Relaxed structures from a DFT study of H2O adsorbed on graphite(0001)

They can include metastable forms and reference structures, such as a clean host or a free molecule. Learned potentials proposed many of the starting structures, and made any amorphous part.

A slab (C150H2O), relaxed in r2SCAN+rVV10 with the first 100 atoms held:
153
Lattice="12.2736 0 0 -6.1368 10.6293 0 0 0 24" pbc="T T F"
C 0 0 5
C 2.455 0 5
C 4.909 0 5
C 7.364 0 5
C 9.819 0 5
C 0 1.417 5
C 2.455 1.417 5
C 4.909 1.417 5
C 7.364 1.417 5
C 9.819 1.417 5
C -1.227 2.126 5
C 1.227 2.126 5
C 3.682 2.126 5
C 6.137 2.126 5
C 8.591 2.126 5
C -1.227 3.543 5
C 1.227 3.543 5
C 3.682 3.543 5
C 6.137 3.543 5
C 8.591 3.543 5
C -2.455 4.252 5
C 0 4.252 5
C 2.455 4.252 5
C 4.909 4.252 5
C 7.364 4.252 5
C -2.455 5.669 5
C 0 5.669 5
C 2.455 5.669 5
C 4.909 5.669 5
C 7.364 5.669 5
C -3.682 6.378 5
C -1.227 6.378 5
C 1.227 6.378 5
C 3.682 6.378 5
C 6.137 6.378 5
C -3.682 7.795 5
C -1.227 7.795 5
C 1.227 7.795 5
C 3.682 7.795 5
C 6.137 7.795 5
C -4.909 8.503 5
C -2.455 8.503 5
C 0 8.503 5
C 2.455 8.503 5
C 4.909 8.503 5
C -4.909 9.921 5
C -2.455 9.921 5
C 0 9.921 5
C 2.455 9.921 5
C 4.909 9.921 5
C 0 0 8.342
C 2.455 0 8.342
C 4.909 0 8.342
C 7.364 0 8.342
C 9.819 0 8.342
C 1.227 0.709 8.342
C 3.682 0.709 8.342
C 6.137 0.709 8.342
C 8.591 0.709 8.342
C 11.046 0.709 8.342
C -1.227 2.126 8.342
C 1.227 2.126 8.342
C 3.682 2.126 8.342
C 6.137 2.126 8.342
C 8.591 2.126 8.342
C 0 2.834 8.342
C 2.455 2.834 8.342
C 4.909 2.834 8.342
C 7.364 2.834 8.342
C 9.819 2.834 8.342
C -2.455 4.252 8.342
C 0 4.252 8.342
C 2.455 4.252 8.342
C 4.909 4.252 8.342
C 7.364 4.252 8.342
C -1.227 4.96 8.342
C 1.227 4.96 8.342
C 3.682 4.96 8.342
C 6.137 4.96 8.342
C 8.591 4.96 8.342
C -3.682 6.378 8.342
C -1.227 6.378 8.342
C 1.227 6.378 8.342
C 3.682 6.378 8.342
C 6.137 6.378 8.342
C -2.455 7.086 8.342
C 0 7.086 8.342
C 2.455 7.086 8.342
C 4.909 7.086 8.342
C 7.364 7.086 8.342
C -4.909 8.503 8.342
C -2.455 8.503 8.342
C 0 8.503 8.342
C 2.455 8.503 8.342
C 4.909 8.503 8.342
C -3.682 9.212 8.342
C -1.227 9.212 8.342
C 1.227 9.212 8.342
C 3.682 9.212 8.342
C 6.137 9.212 8.342
C 0.112 1.351 11.7
C 2.567 1.35 11.698
C 5.021 1.35 11.705
C 7.476 1.35 11.707
C 9.93 1.35 11.706
C -1.116 2.059 11.704
C 1.34 2.059 11.698
C 3.794 2.059 11.702
C 6.248 2.059 11.706
C 8.703 2.059 11.707
C -1.116 3.476 11.705
C 1.339 3.476 11.702
C 3.794 3.476 11.704
C 6.248 3.476 11.707
C 8.703 3.476 11.707
C -2.343 4.185 11.706
C 0.112 4.185 11.704
C 2.567 4.184 11.704
C 5.021 4.184 11.706
C 7.476 4.184 11.707
C -2.343 5.602 11.707
C 0.112 5.602 11.706
C 2.566 5.602 11.706
C 5.021 5.602 11.707
C 7.476 5.602 11.707
C -3.57 6.31 11.707
C -1.116 6.31 11.707
C 1.339 6.31 11.706
C 3.794 6.31 11.707
C 6.248 6.31 11.707
C -3.57 7.727 11.706
C -1.116 7.728 11.707
C 1.339 7.728 11.707
C 3.793 7.727 11.707
C 6.248 7.727 11.706
C -4.798 8.436 11.704
C -2.343 8.436 11.705
C 0.112 8.436 11.707
C 2.566 8.436 11.707
C 5.021 8.436 11.706
C -4.797 9.853 11.7
C -2.343 9.854 11.703
C 0.112 9.854 11.707
C 2.566 9.853 11.707
C 5.021 9.853 11.704
C -6.025 10.562 11.7
C -3.57 10.563 11.699
C -1.116 10.562 11.705
C 1.339 10.562 11.707
C 3.793 10.562 11.705
H 0.69 0.904 14.193
H -4.704 10.352 14.781
O 1.301 0.668 14.896

A slab (C150H2O), relaxed in r2SCAN+rVV10 with the first 100 atoms held:
153
Lattice="12.2736 0 0 -6.1368 10.6293 0 0 0 24" pbc="T T F"
C 0 0 5
C 2.455 0 5
C 4.909 0 5
C 7.364 0 5
C 9.819 0 5
C 0 1.417 5
C 2.455 1.417 5
C 4.909 1.417 5
C 7.364 1.417 5
C 9.819 1.417 5
C -1.227 2.126 5
C 1.227 2.126 5
C 3.682 2.126 5
C 6.137 2.126 5
C 8.591 2.126 5
C -1.227 3.543 5
C 1.227 3.543 5
C 3.682 3.543 5
C 6.137 3.543 5
C 8.591 3.543 5
C -2.455 4.252 5
C 0 4.252 5
C 2.455 4.252 5
C 4.909 4.252 5
C 7.364 4.252 5
C -2.455 5.669 5
C 0 5.669 5
C 2.455 5.669 5
C 4.909 5.669 5
C 7.364 5.669 5
C -3.682 6.378 5
C -1.227 6.378 5
C 1.227 6.378 5
C 3.682 6.378 5
C 6.137 6.378 5
C -3.682 7.795 5
C -1.227 7.795 5
C 1.227 7.795 5
C 3.682 7.795 5
C 6.137 7.795 5
C -4.909 8.503 5
C -2.455 8.503 5
C 0 8.503 5
C 2.455 8.503 5
C 4.909 8.503 5
C -4.909 9.921 5
C -2.455 9.921 5
C 0 9.921 5
C 2.455 9.921 5
C 4.909 9.921 5
C 0 0 8.342
C 2.455 0 8.342
C 4.909 0 8.342
C 7.364 0 8.342
C 9.819 0 8.342
C 1.227 0.709 8.342
C 3.682 0.709 8.342
C 6.137 0.709 8.342
C 8.591 0.709 8.342
C 11.046 0.709 8.342
C -1.227 2.126 8.342
C 1.227 2.126 8.342
C 3.682 2.126 8.342
C 6.137 2.126 8.342
C 8.591 2.126 8.342
C 0 2.834 8.342
C 2.455 2.834 8.342
C 4.909 2.834 8.342
C 7.364 2.834 8.342
C 9.819 2.834 8.342
C -2.455 4.252 8.342
C 0 4.252 8.342
C 2.455 4.252 8.342
C 4.909 4.252 8.342
C 7.364 4.252 8.342
C -1.227 4.96 8.342
C 1.227 4.96 8.342
C 3.682 4.96 8.342
C 6.137 4.96 8.342
C 8.591 4.96 8.342
C -3.682 6.378 8.342
C -1.227 6.378 8.342
C 1.227 6.378 8.342
C 3.682 6.378 8.342
C 6.137 6.378 8.342
C -2.455 7.086 8.342
C 0 7.086 8.342
C 2.455 7.086 8.342
C 4.909 7.086 8.342
C 7.364 7.086 8.342
C -4.909 8.503 8.342
C -2.455 8.503 8.342
C 0 8.503 8.342
C 2.455 8.503 8.342
C 4.909 8.503 8.342
C -3.682 9.212 8.342
C -1.227 9.212 8.342
C 1.227 9.212 8.342
C 3.682 9.212 8.342
C 6.137 9.212 8.342
C 0.107 1.354 11.703
C 2.563 1.354 11.71
C 5.018 1.354 11.712
C 7.472 1.354 11.709
C 9.926 1.354 11.7
C -1.121 2.063 11.699
C 1.336 2.063 11.708
C 3.79 2.063 11.712
C 6.245 2.063 11.711
C 8.699 2.063 11.706
C -1.12 3.481 11.706
C 1.335 3.481 11.709
C 3.79 3.48 11.712
C 6.245 3.48 11.712
C 8.699 3.48 11.709
C -2.347 4.189 11.708
C 0.107 4.189 11.709
C 2.563 4.189 11.711
C 5.017 4.189 11.712
C 7.472 4.189 11.711
C -2.347 5.606 11.711
C 0.108 5.606 11.711
C 2.562 5.606 11.712
C 5.017 5.606 11.712
C 7.472 5.606 11.712
C -3.574 6.314 11.712
C -1.12 6.315 11.711
C 1.335 6.315 11.711
C 3.79 6.315 11.711
C 6.245 6.314 11.712
C -3.574 7.732 11.712
C -1.12 7.732 11.712
C 1.335 7.732 11.711
C 3.79 7.732 11.71
C 6.244 7.732 11.71
C -4.802 8.44 11.71
C -2.347 8.44 11.712
C 0.108 8.441 11.711
C 2.563 8.441 11.71
C 5.017 8.441 11.708
C -4.802 9.857 11.709
C -2.347 9.858 11.712
C 0.108 9.858 11.711
C 2.563 9.858 11.707
C 5.016 9.857 11.703
C -6.03 10.565 11.704
C -3.574 10.566 11.71
C -1.119 10.566 11.712
C 1.335 10.566 11.709
C 3.789 10.566 11.701
H -0.598 1.161 14.13
O 11.004 1.006 14.8
H 11.493 0.683 15.561

A slab (C150H2O), relaxed in r2SCAN+rVV10 with the first 100 atoms held:
153
Lattice="12.2736 0 0 -6.1368 10.6293 0 0 0 24" pbc="T T F"
C 0 0 5
C 2.455 0 5
C 4.909 0 5
C 7.364 0 5
C 9.819 0 5
C 0 1.417 5
C 2.455 1.417 5
C 4.909 1.417 5
C 7.364 1.417 5
C 9.819 1.417 5
C -1.227 2.126 5
C 1.227 2.126 5
C 3.682 2.126 5
C 6.137 2.126 5
C 8.591 2.126 5
C -1.227 3.543 5
C 1.227 3.543 5
C 3.682 3.543 5
C 6.137 3.543 5
C 8.591 3.543 5
C -2.455 4.252 5
C 0 4.252 5
C 2.455 4.252 5
C 4.909 4.252 5
C 7.364 4.252 5
C -2.455 5.669 5
C 0 5.669 5
C 2.455 5.669 5
C 4.909 5.669 5
C 7.364 5.669 5
C -3.682 6.378 5
C -1.227 6.378 5
C 1.227 6.378 5
C 3.682 6.378 5
C 6.137 6.378 5
C -3.682 7.795 5
C -1.227 7.795 5
C 1.227 7.795 5
C 3.682 7.795 5
C 6.137 7.795 5
C -4.909 8.503 5
C -2.455 8.503 5
C 0 8.503 5
C 2.455 8.503 5
C 4.909 8.503 5
C -4.909 9.921 5
C -2.455 9.921 5
C 0 9.921 5
C 2.455 9.921 5
C 4.909 9.921 5
C 0 0 8.342
C 2.455 0 8.342
C 4.909 0 8.342
C 7.364 0 8.342
C 9.819 0 8.342
C 1.227 0.709 8.342
C 3.682 0.709 8.342
C 6.137 0.709 8.342
C 8.591 0.709 8.342
C 11.046 0.709 8.342
C -1.227 2.126 8.342
C 1.227 2.126 8.342
C 3.682 2.126 8.342
C 6.137 2.126 8.342
C 8.591 2.126 8.342
C 0 2.834 8.342
C 2.455 2.834 8.342
C 4.909 2.834 8.342
C 7.364 2.834 8.342
C 9.819 2.834 8.342
C -2.455 4.252 8.342
C 0 4.252 8.342
C 2.455 4.252 8.342
C 4.909 4.252 8.342
C 7.364 4.252 8.342
C -1.227 4.96 8.342
C 1.227 4.96 8.342
C 3.682 4.96 8.342
C 6.137 4.96 8.342
C 8.591 4.96 8.342
C -3.682 6.378 8.342
C -1.227 6.378 8.342
C 1.227 6.378 8.342
C 3.682 6.378 8.342
C 6.137 6.378 8.342
C -2.455 7.086 8.342
C 0 7.086 8.342
C 2.455 7.086 8.342
C 4.909 7.086 8.342
C 7.364 7.086 8.342
C -4.909 8.503 8.342
C -2.455 8.503 8.342
C 0 8.503 8.342
C 2.455 8.503 8.342
C 4.909 8.503 8.342
C -3.682 9.212 8.342
C -1.227 9.212 8.342
C 1.227 9.212 8.342
C 3.682 9.212 8.342
C 6.137 9.212 8.342
C -0.015 1.362 11.701
C 2.44 1.362 11.698
C 4.894 1.362 11.706
C 7.348 1.362 11.71
C 9.803 1.362 11.708
C 1.214 2.071 11.697
C 3.666 2.07 11.703
C 6.121 2.07 11.709
C 8.576 2.071 11.709
C 11.03 2.071 11.706
C -1.243 3.488 11.707
C 1.212 3.488 11.703
C 3.666 3.487 11.706
C 6.121 3.488 11.709
C 8.576 3.488 11.709
C -0.015 4.196 11.706
C 2.44 4.196 11.706
C 4.894 4.196 11.709
C 7.348 4.196 11.709
C 9.803 4.197 11.709
C -2.47 5.614 11.709
C -0.015 5.614 11.708
C 2.439 5.613 11.708
C 4.894 5.613 11.709
C 7.349 5.614 11.709
C -1.243 6.322 11.709
C 1.212 6.322 11.708
C 3.667 6.322 11.709
C 6.121 6.322 11.709
C 8.576 6.322 11.709
C -3.697 7.739 11.707
C -1.243 7.74 11.709
C 1.212 7.739 11.709
C 3.666 7.739 11.709
C 6.122 7.739 11.708
C -2.47 8.448 11.707
C -0.016 8.448 11.709
C 2.439 8.448 11.709
C 4.894 8.448 11.709
C 7.349 8.448 11.706
C -4.924 9.865 11.701
C -2.47 9.866 11.705
C -0.016 9.865 11.709
C 2.439 9.865 11.71
C 4.894 9.865 11.707
C -3.697 10.574 11.699
C -1.243 10.574 11.707
C 1.212 10.574 11.709
C 3.666 10.574 11.708
C 6.122 10.573 11.702
H 0.62 1.094 14.126
O 1.298 1.027 14.805
H 0.847 0.637 15.558

A slab (C150H2O), relaxed in r2SCAN+rVV10 with the first 100 atoms held:
153
Lattice="12.2736 0 0 -6.1368 10.6293 0 0 0 24" pbc="T T F"
C 0 0 5
C 2.455 0 5
C 4.909 0 5
C 7.364 0 5
C 9.819 0 5
C 0 1.417 5
C 2.455 1.417 5
C 4.909 1.417 5
C 7.364 1.417 5
C 9.819 1.417 5
C -1.227 2.126 5
C 1.227 2.126 5
C 3.682 2.126 5
C 6.137 2.126 5
C 8.591 2.126 5
C -1.227 3.543 5
C 1.227 3.543 5
C 3.682 3.543 5
C 6.137 3.543 5
C 8.591 3.543 5
C -2.455 4.252 5
C 0 4.252 5
C 2.455 4.252 5
C 4.909 4.252 5
C 7.364 4.252 5
C -2.455 5.669 5
C 0 5.669 5
C 2.455 5.669 5
C 4.909 5.669 5
C 7.364 5.669 5
C -3.682 6.378 5
C -1.227 6.378 5
C 1.227 6.378 5
C 3.682 6.378 5
C 6.137 6.378 5
C -3.682 7.795 5
C -1.227 7.795 5
C 1.227 7.795 5
C 3.682 7.795 5
C 6.137 7.795 5
C -4.909 8.503 5
C -2.455 8.503 5
C 0 8.503 5
C 2.455 8.503 5
C 4.909 8.503 5
C -4.909 9.921 5
C -2.455 9.921 5
C 0 9.921 5
C 2.455 9.921 5
C 4.909 9.921 5
C 0 0 8.342
C 2.455 0 8.342
C 4.909 0 8.342
C 7.364 0 8.342
C 9.819 0 8.342
C 1.227 0.709 8.342
C 3.682 0.709 8.342
C 6.137 0.709 8.342
C 8.591 0.709 8.342
C 11.046 0.709 8.342
C -1.227 2.126 8.342
C 1.227 2.126 8.342
C 3.682 2.126 8.342
C 6.137 2.126 8.342
C 8.591 2.126 8.342
C 0 2.834 8.342
C 2.455 2.834 8.342
C 4.909 2.834 8.342
C 7.364 2.834 8.342
C 9.819 2.834 8.342
C -2.455 4.252 8.342
C 0 4.252 8.342
C 2.455 4.252 8.342
C 4.909 4.252 8.342
C 7.364 4.252 8.342
C -1.227 4.96 8.342
C 1.227 4.96 8.342
C 3.682 4.96 8.342
C 6.137 4.96 8.342
C 8.591 4.96 8.342
C -3.682 6.378 8.342
C -1.227 6.378 8.342
C 1.227 6.378 8.342
C 3.682 6.378 8.342
C 6.137 6.378 8.342
C -2.455 7.086 8.342
C 0 7.086 8.342
C 2.455 7.086 8.342
C 4.909 7.086 8.342
C 7.364 7.086 8.342
C -4.909 8.503 8.342
C -2.455 8.503 8.342
C 0 8.503 8.342
C 2.455 8.503 8.342
C 4.909 8.503 8.342
C -3.682 9.212 8.342
C -1.227 9.212 8.342
C 1.227 9.212 8.342
C 3.682 9.212 8.342
C 6.137 9.212 8.342
C 2.44 0.024 11.71
C 4.895 0.024 11.713
C 7.349 0.024 11.711
C 9.803 0.024 11.703
C 12.258 0.024 11.7
C -0.016 1.442 11.704
C 2.44 1.442 11.711
C 4.894 1.442 11.713
C 7.349 1.442 11.712
C 9.803 1.441 11.706
C 1.212 2.151 11.709
C 3.667 2.151 11.713
C 6.122 2.15 11.713
C 8.576 2.15 11.71
C 11.03 2.151 11.706
C -1.243 3.568 11.711
C 1.212 3.568 11.712
C 3.667 3.568 11.713
C 6.122 3.567 11.713
C 8.576 3.567 11.712
C -0.016 4.276 11.712
C 2.44 4.277 11.713
C 4.894 4.276 11.713
C 7.349 4.276 11.713
C 9.803 4.276 11.712
C -2.47 5.693 11.713
C -0.015 5.694 11.713
C 2.44 5.694 11.713
C 4.894 5.694 11.713
C 7.349 5.693 11.713
C -3.697 6.402 11.713
C -1.243 6.402 11.713
C 1.212 6.402 11.713
C 3.667 6.402 11.712
C 6.122 6.402 11.712
C -3.697 7.819 11.712
C -1.242 7.819 11.713
C 1.212 7.819 11.713
C 3.667 7.819 11.71
C 6.121 7.819 11.709
C -2.47 8.528 11.713
C -0.015 8.528 11.713
C 2.44 8.528 11.71
C 4.894 8.528 11.706
C 7.349 8.527 11.709
C -4.924 9.944 11.707
C -2.47 9.945 11.712
C -0.015 9.945 11.713
C 2.44 9.945 11.709
C 4.893 9.944 11.699
H 11.8 0.288 14.121
O 11.145 0.187 14.82
H 11.552 0.594 15.589

A slab (C150), relaxed in r2SCAN+rVV10 with the first 100 atoms held:
150
Lattice="12.2736 0 0 -6.1368 10.6293 0 0 0 24" pbc="T T F"
C 0 0 5
C 2.455 0 5
C 4.909 0 5
C 7.364 0 5
C 9.819 0 5
C 0 1.417 5
C 2.455 1.417 5
C 4.909 1.417 5
C 7.364 1.417 5
C 9.819 1.417 5
C -1.227 2.126 5
C 1.227 2.126 5
C 3.682 2.126 5
C 6.137 2.126 5
C 8.591 2.126 5
C -1.227 3.543 5
C 1.227 3.543 5
C 3.682 3.543 5
C 6.137 3.543 5
C 8.591 3.543 5
C -2.455 4.252 5
C 0 4.252 5
C 2.455 4.252 5
C 4.909 4.252 5
C 7.364 4.252 5
C -2.455 5.669 5
C 0 5.669 5
C 2.455 5.669 5
C 4.909 5.669 5
C 7.364 5.669 5
C -3.682 6.378 5
C -1.227 6.378 5
C 1.227 6.378 5
C 3.682 6.378 5
C 6.137 6.378 5
C -3.682 7.795 5
C -1.227 7.795 5
C 1.227 7.795 5
C 3.682 7.795 5
C 6.137 7.795 5
C -4.909 8.503 5
C -2.455 8.503 5
C 0 8.503 5
C 2.455 8.503 5
C 4.909 8.503 5
C -4.909 9.921 5
C -2.455 9.921 5
C 0 9.921 5
C 2.455 9.921 5
C 4.909 9.921 5
C 0 0 8.342
C 2.455 0 8.342
C 4.909 0 8.342
C 7.364 0 8.342
C 9.819 0 8.342
C 1.227 0.709 8.342
C 3.682 0.709 8.342
C 6.137 0.709 8.342
C 8.591 0.709 8.342
C 11.046 0.709 8.342
C -1.227 2.126 8.342
C 1.227 2.126 8.342
C 3.682 2.126 8.342
C 6.137 2.126 8.342
C 8.591 2.126 8.342
C 0 2.834 8.342
C 2.455 2.834 8.342
C 4.909 2.834 8.342
C 7.364 2.834 8.342
C 9.819 2.834 8.342
C -2.455 4.252 8.342
C 0 4.252 8.342
C 2.455 4.252 8.342
C 4.909 4.252 8.342
C 7.364 4.252 8.342
C -1.227 4.96 8.342
C 1.227 4.96 8.342
C 3.682 4.96 8.342
C 6.137 4.96 8.342
C 8.591 4.96 8.342
C -3.682 6.378 8.342
C -1.227 6.378 8.342
C 1.227 6.378 8.342
C 3.682 6.378 8.342
C 6.137 6.378 8.342
C -2.455 7.086 8.342
C 0 7.086 8.342
C 2.455 7.086 8.342
C 4.909 7.086 8.342
C 7.364 7.086 8.342
C -4.909 8.503 8.342
C -2.455 8.503 8.342
C 0 8.503 8.342
C 2.455 8.503 8.342
C 4.909 8.503 8.342
C -3.682 9.212 8.342
C -1.227 9.212 8.342
C 1.227 9.212 8.342
C 3.682 9.212 8.342
C 6.137 9.212 8.342
C 0.054 0.011 11.706
C 2.509 0.011 11.706
C 4.963 0.011 11.706
C 7.418 0.011 11.706
C 9.873 0.011 11.706
C 0.054 1.428 11.706
C 2.509 1.428 11.706
C 4.963 1.428 11.706
C 7.418 1.428 11.706
C 9.873 1.428 11.706
C -1.173 2.137 11.706
C 1.281 2.137 11.706
C 3.736 2.137 11.706
C 6.191 2.137 11.706
C 8.646 2.137 11.706
C -1.173 3.554 11.706
C 1.281 3.554 11.706
C 3.736 3.554 11.706
C 6.191 3.554 11.706
C 8.646 3.554 11.706
C -2.401 4.263 11.706
C 0.054 4.263 11.706
C 2.509 4.263 11.706
C 4.963 4.263 11.706
C 7.418 4.263 11.706
C -2.401 5.68 11.706
C 0.054 5.68 11.706
C 2.509 5.68 11.706
C 4.963 5.68 11.706
C 7.418 5.68 11.706
C -3.628 6.388 11.706
C -1.173 6.388 11.706
C 1.281 6.388 11.706
C 3.736 6.388 11.706
C 6.191 6.388 11.706
C -3.628 7.806 11.706
C -1.173 7.806 11.706
C 1.281 7.806 11.706
C 3.736 7.806 11.706
C 6.191 7.806 11.706
C -4.855 8.514 11.706
C -2.401 8.514 11.706
C 0.054 8.514 11.706
C 2.509 8.514 11.706
C 4.963 8.514 11.706
C -4.856 9.932 11.706
C -2.401 9.931 11.706
C 0.054 9.932 11.706
C 2.509 9.932 11.706
C 4.963 9.932 11.706
